Relaxed structures from a DFT study of interstitial C at the coincidence interface of Al3Sc(111) with Ta-terminated WC-type TaN(0001)

They can include metastable forms and reference structures, such as a clean host or a free molecule. Learned potentials proposed many of the starting structures, and made any amorphous part.

A periodic cell (Al54CN36Sc18Ta48), relaxed in r2SCAN with the first 36 atoms held:
157
Lattice="8.6688 5.0049 0 -8.6688 5.0049 0 -2.8896 1.6683 25.4146" pbc="T T T"
N -4.333 2.505 21.137
N -1.443 2.498 21.141
N -8.674 5.012 21.141
N -5.771 5.012 21.141
N -2.895 5.012 21.141
N 0.008 5.012 21.141
N 2.885 5.012 21.141
N -7.223 7.51 21.137
N -4.333 7.503 21.141
N -1.443 7.51 21.137
N 1.446 7.503 21.141
N -2.881 10.017 21.141
Ta -5.78 3.341 22.597
Ta -2.886 3.341 22.597
Ta -0.001 3.341 22.597
Ta -10.112 5.842 22.645
Ta -7.223 5.839 22.597
Ta -4.333 5.842 22.645
Ta -1.443 5.839 22.597
Ta 1.446 5.842 22.645
Ta 4.336 5.839 22.597
Ta -5.775 8.346 22.597
Ta -2.89 8.346 22.597
Ta 0.004 8.346 22.597
Al -1.443 2.571 24.921
Al -8.611 4.975 24.921
Al -5.834 4.975 24.921
Al -2.831 4.975 24.921
Al -0.055 4.975 24.921
Al 2.948 4.975 24.921
Al -4.333 7.576 24.921
Al 1.446 7.576 24.921
Al -2.945 9.98 24.921
Sc -4.333 2.505 25.113
Sc -7.223 7.51 25.113
Sc -1.443 7.51 25.113
Sc -7.22 4.176 1.948
Sc -1.44 4.175 1.948
Sc 4.338 4.175 1.947
Al -2.907 1.684 1.976
Al 0.022 1.683 1.977
Al -4.33 4.15 1.978
Al 1.449 4.15 1.977
Al -5.796 6.69 1.976
Al -2.866 6.689 1.978
Al -0.016 6.691 1.978
Al 2.913 6.689 1.978
Al -1.442 9.155 1.977
Sc -4.326 2.507 4.322
Al -1.438 2.516 4.339
Sc 1.449 2.507 4.318
Al -8.655 5.008 4.34
Al -5.774 5.007 4.341
Al -2.873 5.008 4.344
Al 0.002 5.011 4.341
Al 2.904 5.007 4.344
Al 5.777 5.006 4.34
Al -4.328 7.521 4.343
Sc -1.438 7.515 4.322
Al 1.454 7.523 4.343
Sc -1.439 0.841 6.691
Al -5.767 3.344 6.693
Al -2.876 3.34 6.701
Al 2.898 3.344 6.688
Al 0.006 3.352 6.686
Al -7.209 5.842 6.686
Sc -4.318 5.842 6.699
Al 4.342 5.84 6.695
Al -1.433 5.851 6.693
Sc 1.453 5.855 6.699
Al -2.889 8.351 6.695
Al 0.008 8.355 6.7
Al 0.01 1.676 8.998
Al 1.454 4.213 9.023
Al -5.741 6.665 9.023
Al -2.847 1.647 9.066
Sc -7.195 4.184 9.079
Al -4.303 4.188 9.062
Sc -1.421 4.194 9.079
Sc 4.321 4.166 9.085
Al -2.888 6.681 9.057
Al 0.027 6.696 9.062
Al 2.895 6.675 9.057
Al -1.443 9.228 9.066
Sc -4.317 2.497 11.337
Sc 1.48 2.526 11.274
Sc -1.443 7.528 11.338
Al -1.488 2.583 11.509
Al -5.738 4.981 11.537
Al -0.003 5.056 11.537
Al 0.046 9.935 11.509
Al -2.851 5.005 11.568
Al 2.922 5.005 11.57
Al 5.705 4.965 11.569
Al -4.321 7.54 11.569
Al 1.463 7.544 11.567
C -0.032 1.653 12.482
Ta 1.453 5.838 13.834
Ta -4.333 5.851 13.835
Ta -2.908 3.349 13.911
Ta 0.007 3.329 13.911
Ta -5.783 3.356 13.908
Ta -1.432 5.83 13.908
Ta 4.337 5.849 13.918
Ta -7.23 5.854 13.911
Ta -2.882 8.343 13.918
Ta -0.001 8.323 13.911
Ta -5.751 8.36 13.909
Ta -1.469 10.832 13.864
N -4.337 2.509 15.373
N -1.441 2.497 15.355
N -8.673 5.015 15.356
N -5.773 5.012 15.359
N -2.893 5.012 15.361
N 0.007 5.011 15.359
N 2.886 5.014 15.363
N -7.22 7.512 15.372
N -4.331 7.504 15.363
N -1.443 7.505 15.373
N 1.448 7.505 15.361
N -2.902 10.005 15.383
Ta -5.779 3.34 16.801
Ta -2.89 3.34 16.801
Ta 0.001 3.341 16.802
Ta -10.116 5.84 16.799
Ta -7.222 5.841 16.802
Ta -4.333 5.842 16.794
Ta -1.444 5.841 16.801
Ta 1.446 5.843 16.794
Ta 4.332 5.843 16.806
Ta -5.779 8.344 16.802
Ta -2.889 8.341 16.806
Ta 0.001 8.343 16.801
N -4.334 2.507 18.255
N -1.444 2.503 18.251
N -8.67 5.009 18.251
N -5.776 5.01 18.251
N -2.891 5.01 18.252
N 0.004 5.009 18.251
N 2.888 5.009 18.253
N -7.223 7.51 18.251
N -4.334 7.507 18.253
N -1.443 7.509 18.255
N 1.446 7.507 18.252
N -2.887 10.014 18.254
Ta -5.778 3.34 19.703
Ta -2.889 3.34 19.703
Ta 0.001 3.34 19.703
Ta -10.112 5.842 19.708
Ta -7.223 5.842 19.703
Ta -4.333 5.842 19.708
Ta -1.443 5.842 19.703
Ta 1.446 5.842 19.708
Ta 4.335 5.842 19.704
Ta -5.778 8.345 19.703
Ta -2.888 8.344 19.704
Ta 0.001 8.344 19.703

A periodic cell (Al54CN36Sc18Ta48), relaxed in r2SCAN with the first 36 atoms held:
157
Lattice="8.6688 5.0049 0 -8.6688 5.0049 0 -2.8896 1.6683 25.4146" pbc="T T T"
N -4.333 2.505 21.137
N -1.443 2.498 21.141
N -8.674 5.012 21.141
N -5.771 5.012 21.141
N -2.895 5.012 21.141
N 0.008 5.012 21.141
N 2.885 5.012 21.141
N -7.223 7.51 21.137
N -4.333 7.503 21.141
N -1.443 7.51 21.137
N 1.446 7.503 21.141
N -2.881 10.017 21.141
Ta -5.78 3.341 22.597
Ta -2.886 3.341 22.597
Ta -0.001 3.341 22.597
Ta -10.112 5.842 22.645
Ta -7.223 5.839 22.597
Ta -4.333 5.842 22.645
Ta -1.443 5.839 22.597
Ta 1.446 5.842 22.645
Ta 4.336 5.839 22.597
Ta -5.775 8.346 22.597
Ta -2.89 8.346 22.597
Ta 0.004 8.346 22.597
Al -1.443 2.571 24.921
Al -8.611 4.975 24.921
Al -5.834 4.975 24.921
Al -2.831 4.975 24.921
Al -0.055 4.975 24.921
Al 2.948 4.975 24.921
Al -4.333 7.576 24.921
Al 1.446 7.576 24.921
Al -2.945 9.98 24.921
Sc -4.333 2.505 25.113
Sc -7.223 7.51 25.113
Sc -1.443 7.51 25.113
Sc -7.205 4.183 1.949
Sc 4.352 4.184 1.949
Al -2.891 1.693 1.98
Al 0.04 1.691 1.976
Al -4.316 4.16 1.981
Sc -1.426 4.184 1.954
Al 1.464 4.16 1.982
Al -5.778 6.698 1.981
Al -2.852 6.7 1.976
Al 0 6.699 1.981
Al 2.927 6.696 1.978
Al -1.426 9.166 1.982
Sc -4.301 2.523 4.326
Al -1.407 2.526 4.347
Sc 1.482 2.515 4.323
Al -8.628 5.021 4.347
Al -5.749 5.019 4.35
Al -2.852 5.029 4.347
Al 0.029 5.024 4.341
Al 2.93 5.018 4.348
Al 5.806 5.027 4.349
Al -4.302 7.536 4.348
Sc -1.417 7.537 4.322
Al 1.475 7.537 4.348
Sc -1.403 0.875 6.721
Al -5.73 3.348 6.701
Al -2.836 3.369 6.682
Al 0.067 3.354 6.675
Al 2.941 3.36 6.704
Al -7.165 5.852 6.711
Sc -4.28 5.858 6.721
Al -1.397 5.892 6.674
Sc 1.481 5.862 6.702
Al 4.369 5.878 6.702
Al -2.854 8.389 6.711
Al 0.045 8.376 6.705
Al 0.069 1.671 9.046
Sc -1.304 4.252 9.035
Al -2.854 6.733 9.047
Al 2.893 6.676 9.034
Al -2.823 1.71 9.103
Sc -7.159 4.189 9.101
Al -4.265 4.211 9.101
Al 1.526 4.21 9.056
Sc 4.38 4.219 9.101
Al -5.695 6.685 9.097
Al 0.074 6.727 9.058
Al -1.392 9.244 9.096
C -2.827 3.375 10.311
Sc 1.454 2.503 11.34
Sc -1.441 7.517 11.341
Sc 4.23 7.45 11.383
Al -1.415 2.533 11.553
Al -8.651 4.997 11.557
Al -5.837 4.992 11.593
Al -2.849 5.019 11.553
Al 0.034 5.026 11.581
Al 2.909 4.954 11.59
Al 5.738 4.965 11.593
Al -4.334 7.53 11.556
Al 1.409 7.553 11.59
Ta -4.348 5.833 13.826
Ta 1.452 5.845 13.84
Ta -1.459 10.838 13.826
Ta -5.789 3.342 13.926
Ta -0.02 3.341 13.894
Ta -7.242 5.845 13.911
Ta -1.453 5.824 13.894
Ta 4.332 5.832 13.926
Ta -5.788 8.337 13.912
Ta -2.895 8.327 13.911
Ta -0.01 8.34 13.912
Ta -2.908 3.329 13.954
N -1.453 2.497 15.364
N -5.784 5.011 15.362
N -2.901 5.003 15.363
N -0.001 5.007 15.356
N 2.88 5.003 15.364
N -7.235 7.511 15.37
N -4.341 7.498 15.357
N -1.449 7.5 15.37
N 1.437 7.503 15.364
N 4.325 7.505 15.388
N -2.889 10.006 15.362
N -0.014 10.013 15.357
Ta -2.894 3.336 16.808
Ta -0.005 3.337 16.799
Ta -7.23 5.841 16.799
Ta -4.34 5.839 16.793
Ta -1.449 5.838 16.798
Ta 1.44 5.838 16.794
Ta 4.33 5.837 16.806
Ta -5.785 8.34 16.8
Ta -2.893 8.339 16.799
Ta -0.006 8.341 16.8
Ta 2.884 8.342 16.806
Ta -1.449 10.843 16.793
N -1.446 2.5 18.252
N -8.674 5.007 18.25
N -5.78 5.008 18.252
N -2.894 5.008 18.252
N 0 5.007 18.25
N 2.884 5.006 18.252
N -7.227 7.509 18.252
N -4.337 7.505 18.251
N -1.447 7.508 18.252
N 1.441 7.505 18.252
N 4.331 7.508 18.257
N -2.889 10.011 18.252
Ta -5.781 3.339 19.704
Ta -2.89 3.339 19.704
Ta -0.001 3.338 19.702
Ta -10.114 5.841 19.707
Ta -7.225 5.841 19.702
Ta -4.335 5.841 19.707
Ta -1.445 5.841 19.702
Ta 1.444 5.841 19.707
Ta 4.334 5.84 19.703
Ta -5.78 8.343 19.702
Ta -2.89 8.343 19.702
Ta -0.001 8.344 19.702

A periodic cell (Al54CN36Sc18Ta48), relaxed in r2SCAN with the first 36 atoms held:
157
Lattice="8.6688 5.0049 0 -8.6688 5.0049 0 -2.8896 1.6683 25.4146" pbc="T T T"
N -4.333 2.505 21.137
N -1.443 2.498 21.141
N -8.674 5.012 21.141
N -5.771 5.012 21.141
N -2.895 5.012 21.141
N 0.008 5.012 21.141
N 2.885 5.012 21.141
N -7.223 7.51 21.137
N -4.333 7.503 21.141
N -1.443 7.51 21.137
N 1.446 7.503 21.141
N -2.881 10.017 21.141
Ta -5.78 3.341 22.597
Ta -2.886 3.341 22.597
Ta -0.001 3.341 22.597
Ta -10.112 5.842 22.645
Ta -7.223 5.839 22.597
Ta -4.333 5.842 22.645
Ta -1.443 5.839 22.597
Ta 1.446 5.842 22.645
Ta 4.336 5.839 22.597
Ta -5.775 8.346 22.597
Ta -2.89 8.346 22.597
Ta 0.004 8.346 22.597
Al -1.443 2.571 24.921
Al -8.611 4.975 24.921
Al -5.834 4.975 24.921
Al -2.831 4.975 24.921
Al -0.055 4.975 24.921
Al 2.948 4.975 24.921
Al -4.333 7.576 24.921
Al 1.446 7.576 24.921
Al -2.945 9.98 24.921
Sc -4.333 2.505 25.113
Sc -7.223 7.51 25.113
Sc -1.443 7.51 25.113
Al -2.907 1.683 1.982
Al 0.02 1.682 1.983
Sc -7.223 4.173 1.952
Al -4.334 4.15 1.983
Sc -1.443 4.174 1.954
Al 1.447 4.15 1.983
Sc 4.336 4.174 1.952
Al -5.798 6.688 1.983
Al -2.87 6.687 1.983
Al -0.017 6.688 1.982
Al 2.911 6.687 1.983
Al -1.444 9.154 1.984
Sc -4.33 2.507 4.335
Al -1.443 2.509 4.349
Sc 1.444 2.506 4.334
Al -2.884 5.007 4.349
Al -0.001 5.006 4.349
Sc -1.443 7.507 4.334
Al -8.661 5.005 4.351
Al -5.783 5.005 4.351
Al 2.899 5.005 4.351
Al 5.776 5.004 4.351
Al -4.333 7.518 4.35
Al 1.448 7.518 4.35
Sc -1.442 0.842 6.713
Al -5.785 3.341 6.703
Al -2.88 3.345 6.709
Al -0.005 3.344 6.709
Al 2.9 3.341 6.703
Al -7.218 5.836 6.703
Sc -4.328 5.842 6.714
Al -1.442 5.835 6.709
Sc 1.444 5.841 6.715
Al 4.333 5.836 6.703
Al -2.893 8.352 6.703
Al 0.008 8.352 6.703
Al -2.888 1.671 9.058
Al 0.003 1.671 9.057
Sc -7.221 4.175 9.093
Al -4.333 4.177 9.059
Sc -1.442 4.175 9.089
Al 1.448 4.177 9.06
Sc 4.337 4.175 9.093
Al -5.738 6.654 9.068
Al -2.889 6.678 9.059
Al 0.005 6.677 9.06
Al 2.855 6.655 9.068
Al -1.442 9.225 9.067
Sc 1.49 2.48 11.327
Sc 4.294 7.485 11.327
Sc -1.443 7.56 11.328
Al -1.441 2.342 11.471
Al -3.026 5.09 11.475
Al 0.138 5.088 11.476
Al -8.619 4.976 11.578
Al -5.828 4.983 11.577
Al 2.941 4.984 11.576
Al 5.734 4.976 11.578
Al -4.337 7.568 11.576
Al 1.452 7.566 11.575
C -1.445 4.17 12.37
Ta -4.371 5.865 13.84
Ta 1.484 5.864 13.84
Ta -1.443 10.802 13.84
Ta -5.761 3.35 13.912
Ta -2.863 3.355 13.899
Ta -0.022 3.356 13.899
Ta -1.442 5.814 13.898
Ta -7.238 5.854 13.912
Ta 4.352 5.853 13.912
Ta -2.887 8.326 13.913
Ta 0.002 8.326 13.912
Ta -5.793 8.355 13.912
N -4.329 2.508 15.368
N -1.443 2.502 15.356
N -5.778 5.015 15.361
N -2.891 5.01 15.356
N 0.005 5.01 15.356
N 2.893 5.015 15.362
N -7.226 7.513 15.368
N -4.339 7.508 15.362
N -1.443 7.506 15.368
N 1.453 7.508 15.361
N -2.882 10.008 15.361
N -0.004 10.008 15.361
Ta -5.777 3.341 16.8
Ta -2.89 3.339 16.798
Ta 0.004 3.339 16.798
Ta -10.112 5.842 16.794
Ta -7.224 5.842 16.801
Ta -4.333 5.843 16.794
Ta -1.443 5.845 16.798
Ta 1.448 5.843 16.794
Ta 4.338 5.842 16.8
Ta -5.778 8.346 16.801
Ta -2.889 8.344 16.801
Ta 0.003 8.344 16.8
N -1.443 2.503 18.248
N -2.89 5.01 18.248
N 0.004 5.01 18.248
N -4.332 2.506 18.251
N -8.67 5.008 18.251
N -5.776 5.01 18.251
N 2.89 5.011 18.251
N -7.223 7.511 18.251
N -4.334 7.508 18.251
N -1.443 7.51 18.251
N 1.448 7.508 18.252
N -2.885 10.013 18.251
Ta -5.777 3.34 19.702
Ta -2.888 3.34 19.702
Ta 0.001 3.34 19.701
Ta -10.112 5.842 19.707
Ta -7.223 5.842 19.702
Ta -4.333 5.843 19.707
Ta -1.443 5.842 19.701
Ta 1.447 5.842 19.707
Ta 4.337 5.842 19.702
Ta -5.778 8.345 19.702
Ta -2.888 8.344 19.702
Ta 0.002 8.345 19.702

A periodic cell (Al54CN36Sc18Ta48), relaxed in r2SCAN with the first 36 atoms held:
157
Lattice="8.6688 5.0049 0 -8.6688 5.0049 0 -2.8896 1.6683 25.4146" pbc="T T T"
N -4.333 2.505 21.137
N -1.443 2.498 21.141
N -8.674 5.012 21.141
N -5.771 5.012 21.141
N -2.895 5.012 21.141
N 0.008 5.012 21.141
N 2.885 5.012 21.141
N -7.223 7.51 21.137
N -4.333 7.503 21.141
N -1.443 7.51 21.137
N 1.446 7.503 21.141
N -2.881 10.017 21.141
Ta -5.78 3.341 22.597
Ta -2.886 3.341 22.597
Ta -0.001 3.341 22.597
Ta -10.112 5.842 22.645
Ta -7.223 5.839 22.597
Ta -4.333 5.842 22.645
Ta -1.443 5.839 22.597
Ta 1.446 5.842 22.645
Ta 4.336 5.839 22.597
Ta -5.775 8.346 22.597
Ta -2.89 8.346 22.597
Ta 0.004 8.346 22.597
Al -1.443 2.571 24.921
Al -8.611 4.975 24.921
Al -5.834 4.975 24.921
Al -2.831 4.975 24.921
Al -0.055 4.975 24.921
Al 2.948 4.975 24.921
Al -4.333 7.576 24.921
Al 1.446 7.576 24.921
Al -2.945 9.98 24.921
Sc -4.333 2.505 25.113
Sc -7.223 7.51 25.113
Sc -1.443 7.51 25.113
Sc -1.477 4.16 1.941
Sc 4.301 4.159 1.94
Sc 1.413 9.164 1.943
Al -0.012 1.668 1.975
Al -4.367 4.134 1.97
Al 1.411 4.132 1.968
Al -5.829 6.673 1.972
Al -2.902 6.674 1.977
Al -0.051 6.674 1.97
Al 2.877 6.674 1.976
Al 5.725 6.674 1.966
Al -1.478 9.138 1.967
Al -1.503 2.489 4.324
Sc 1.387 2.48 4.314
Al -5.837 4.981 4.332
Al -2.945 4.99 4.327
Al -0.064 4.984 4.33
Al 2.83 4.98 4.326
Al 5.714 4.976 4.321
Al -4.392 7.497 4.337
Sc -1.499 7.489 4.312
Al 1.388 7.497 4.337
Sc 4.277 7.486 4.308
Al -0.05 9.985 4.326
Al 4.231 5.774 6.64
Al -2.965 3.323 6.659
Al -0.085 3.308 6.675
Al 2.8 3.301 6.693
Al -7.298 5.793 6.668
Sc -4.417 5.817 6.696
Al -1.528 5.809 6.676
Sc 1.357 5.805 6.693
Sc 7.138 5.802 6.659
Al -2.968 8.308 6.689
Al -0.077 8.313 6.686
Al 2.814 8.309 6.686
Al -0.065 1.622 8.944
Al 5.571 6.646 8.879
Sc -1.556 4.144 9.037
Al -4.437 4.179 9.046
Al -2.998 6.646 9.048
Al -0.097 6.644 9.031
Al 2.748 6.617 9.045
Sc 4.221 4.13 9.066
Al 1.328 4.158 9.085
Al -5.879 6.642 9.071
Sc 1.365 9.135 9.066
Al -1.547 9.192 9.059
Al -1.721 2.029 11.03
Sc -1.527 7.449 11.331
Sc 4.188 7.442 11.283
Sc 1.181 2.453 11.373
Al -2.975 4.955 11.515
Al 2.806 4.92 11.568
Al 5.586 4.856 11.583
Al -5.877 4.984 11.565
Al -0.108 4.974 11.593
Al -4.46 7.469 11.554
Al 1.377 7.5 11.552
Al 0 9.866 11.554
C -0.986 2.954 12.479
Ta -4.313 5.822 13.835
Ta -10.079 5.872 13.786
Ta 1.465 5.87 13.84
Ta -5.768 3.349 13.896
Ta -2.836 3.332 13.863
Ta -7.204 5.849 13.93
Ta -1.428 5.854 13.927
Ta 4.352 5.853 13.894
Ta -5.756 8.342 13.918
Ta -2.887 8.335 13.906
Ta -0.009 8.349 13.915
Ta 0.104 3.407 14.049
N -4.309 2.516 15.348
N -2.859 10.024 15.334
N -1.413 2.512 15.363
N -8.663 5.02 15.355
N -5.76 5.01 15.359
N -2.877 5.006 15.357
N 2.907 5.02 15.36
N 0.015 5.055 15.421
N -7.179 7.498 15.429
N -4.317 7.505 15.363
N -1.434 7.51 15.372
N 1.462 7.519 15.358
Ta -5.762 3.344 16.795
Ta -2.874 3.344 16.791
Ta 0.02 3.349 16.845
Ta -10.099 5.848 16.786
Ta -7.207 5.843 16.811
Ta -4.319 5.844 16.794
Ta -1.434 5.851 16.814
Ta 1.464 5.855 16.805
Ta 4.354 5.851 16.788
Ta -5.757 8.351 16.812
Ta -2.875 8.351 16.797
Ta 0.013 8.352 16.801
N -4.322 2.51 18.247
N -2.875 10.02 18.246
N -1.439 2.504 18.255
N -8.662 5.013 18.252
N -5.765 5.011 18.254
N -2.882 5.011 18.253
N 0.014 5.02 18.267
N 2.903 5.017 18.254
N -7.207 7.511 18.267
N -4.321 7.511 18.253
N -1.435 7.517 18.256
N 1.457 7.515 18.253
Ta -5.772 3.342 19.701
Ta -2.884 3.341 19.701
Ta 0.006 3.342 19.711
Ta -10.108 5.844 19.706
Ta -7.217 5.843 19.706
Ta -4.328 5.844 19.708
Ta -1.439 5.845 19.707
Ta 1.453 5.846 19.711
Ta 4.342 5.845 19.7
Ta -5.771 8.347 19.706
Ta -2.883 8.348 19.702
Ta 0.006 8.347 19.703

A slab (Al54CN36Sc18Ta48), relaxed in r2SCAN with the first 36 atoms held:
157
Lattice="8.6688 5.0049 0 -8.6688 5.0049 0 0 0 36.1" pbc="T T F"
N -0.005 0.007 13.74
N -4.333 2.506 13.737
N -1.443 2.498 13.74
N 1.446 2.506 13.737
N -5.771 5.012 13.74
N -2.895 5.012 13.74
N 0.008 5.012 13.74
N 2.885 5.012 13.74
N 5.788 5.012 13.74
N -4.333 7.503 13.74
N -1.443 7.511 13.737
N 1.446 7.503 13.74
Ta -1.443 0.837 15.244
Ta 1.446 0.835 15.197
Ta -5.78 3.341 15.197
Ta -2.886 3.341 15.197
Ta -0.001 3.341 15.197
Ta 2.894 3.341 15.197
Ta 5.779 3.341 15.197
Ta -4.333 5.842 15.244
Ta -1.443 5.84 15.197
Ta 1.447 5.842 15.244
Ta 4.336 5.84 15.197
Ta 0.004 8.346 15.197
Al -1.443 2.571 17.52
Al 4.336 2.571 17.52
Al -8.611 4.976 17.52
Al -5.834 4.976 17.52
Al -2.831 4.976 17.52
Al -0.055 4.976 17.52
Al 2.948 4.976 17.52
Al 5.724 4.976 17.52
Al 1.446 7.576 17.52
Sc -4.333 2.506 17.713
Sc 1.446 2.506 17.713
Sc -1.443 7.511 17.713
C -1.443 7.51 5.239
Ta 5.777 3.343 6.44
Ta -1.444 5.839 6.441
Ta 0.005 8.348 6.44
Ta 1.47 0.854 6.505
Ta -2.89 3.311 6.505
Ta 0.003 3.312 6.505
Ta -5.752 3.353 6.505
Ta 2.866 3.354 6.504
Ta 7.225 5.825 6.513
Ta -4.318 5.852 6.512
Ta 1.431 5.852 6.512
Ta 4.311 5.858 6.504
N 0.008 0.015 7.978
N -4.333 2.506 7.979
N -1.443 2.489 7.97
N 1.446 2.506 7.979
N 4.323 2.506 7.977
N -5.764 5.017 7.97
N -2.895 4.997 7.978
N 0.008 4.997 7.977
N 2.877 5.017 7.97
N 5.774 5.02 7.978
N -1.444 7.511 7.974
N 1.46 7.511 7.977
Ta -1.443 0.833 9.399
Ta 1.449 0.838 9.4
Ta -5.776 3.342 9.4
Ta -2.887 3.338 9.4
Ta 0 3.338 9.4
Ta 2.89 3.342 9.4
Ta 5.779 3.341 9.387
Ta -4.329 5.845 9.399
Ta -1.443 5.841 9.387
Ta 1.442 5.845 9.399
Ta 4.333 5.843 9.4
Ta 0.003 8.346 9.387
N -1.443 7.511 10.845
N 0.002 0.002 10.852
N -4.333 2.506 10.853
N -1.443 2.502 10.856
N 1.446 2.506 10.853
N 4.337 2.507 10.852
N -5.774 5.01 10.856
N -2.887 5.009 10.852
N 0 5.009 10.852
N 2.888 5.01 10.856
N 5.78 5.007 10.852
N 1.445 7.512 10.852
Ta -1.443 0.837 12.307
Ta 1.446 0.838 12.302
Ta -5.778 3.34 12.302
Ta -2.888 3.34 12.302
Ta 0.001 3.34 12.302
Ta 2.891 3.34 12.302
Ta 5.781 3.34 12.298
Ta -4.332 5.843 12.307
Ta -1.444 5.843 12.298
Ta 1.445 5.843 12.307
Ta 4.336 5.842 12.302
Ta 0.001 8.345 12.298
Sc -1.444 0.837 19.963
Al -5.795 3.35 20.003
Al -2.871 3.351 20.003
Al -0.016 3.35 20.003
Al 2.908 3.351 20.002
Al 5.763 3.35 20.003
Al -7.223 5.819 20
Sc -4.333 5.842 19.963
Al -1.444 5.819 20.001
Sc 1.446 5.842 19.963
Al 4.335 5.819 20
Al 0.019 8.356 20.003
Al -2.887 1.672 22.372
Al -0.004 1.671 22.372
Al 2.892 1.672 22.372
Sc -7.225 4.176 22.351
Al -4.335 4.181 22.371
Sc -1.446 4.176 22.351
Al 1.444 4.181 22.371
Sc 4.334 4.176 22.351
Al 7.223 4.181 22.371
Al -2.894 6.676 22.372
Al 0.002 6.677 22.372
Al 2.885 6.676 22.372
Al -0.001 0.007 24.732
Sc -4.337 2.511 24.743
Al -1.447 2.511 24.733
Sc 1.442 2.511 24.743
Al 4.332 2.511 24.733
Al -5.782 5.012 24.732
Al -2.89 5.012 24.732
Al -0.003 5.012 24.732
Al 2.889 5.012 24.732
Al 5.777 5.012 24.732
Sc -1.448 7.516 24.743
Al 1.442 7.516 24.733
Sc -1.45 0.845 27.07
Al 1.44 0.877 27.134
Al -5.759 3.333 27.137
Al -2.92 3.332 27.137
Al 0.02 3.333 27.137
Al 2.859 3.332 27.137
Sc -4.34 5.85 27.07
Al -1.45 5.882 27.134
Sc 1.44 5.85 27.07
Al 4.33 5.882 27.134
Al -2.87 8.338 27.137
Al -0.03 8.337 27.137
Sc -7.231 4.187 29.419
Sc -1.452 4.187 29.419
Sc 4.328 4.187 29.419
Al -2.922 1.699 29.588
Al 0.019 1.699 29.593
Al 2.857 1.699 29.588
Al -4.341 4.157 29.591
Al 1.438 4.157 29.591
Al -2.871 6.704 29.593
Al -0.033 6.704 29.588
Al 2.909 6.704 29.592
Al -1.451 9.162 29.591
